Relaxed crystal structures

Ca2NdNbO6 (P21/c), relaxed in r2SCAN:
{"group": "P2_1/n", "cell": {"a": 5.639, "b": 5.933, "c": 8.184, "beta": 90.04}, "sites": [["Nb", "2a", 0, 0, 0], ["Nd", "2d", 0, 0, 0.5], ["Ca", "4e", 0.5143, 0.9461, 0.2416], ["O", "4e", 0.1228, 0.0639, 0.2263], ["O", "4e", 0.7097, 0.1721, 0.0538], ["O", "4e", 0.1667, 0.2812, 0.9226]]}

Ca2NdSbO6 (P21/c), relaxed in r2SCAN:
{"group": "P2_1/n", "cell": {"a": 5.659, "b": 5.921, "c": 8.194, "beta": 89.9}, "sites": [["Sb", "2a", 0, 0, 0], ["Nd", "2d", 0, 0, 0.5], ["Ca", "4e", 0.5152, 0.9473, 0.2446], ["O", "4e", 0.1211, 0.0617, 0.2258], ["O", "4e", 0.7132, 0.1758, 0.0544], ["O", "4e", 0.1684, 0.2804, 0.9259]]}
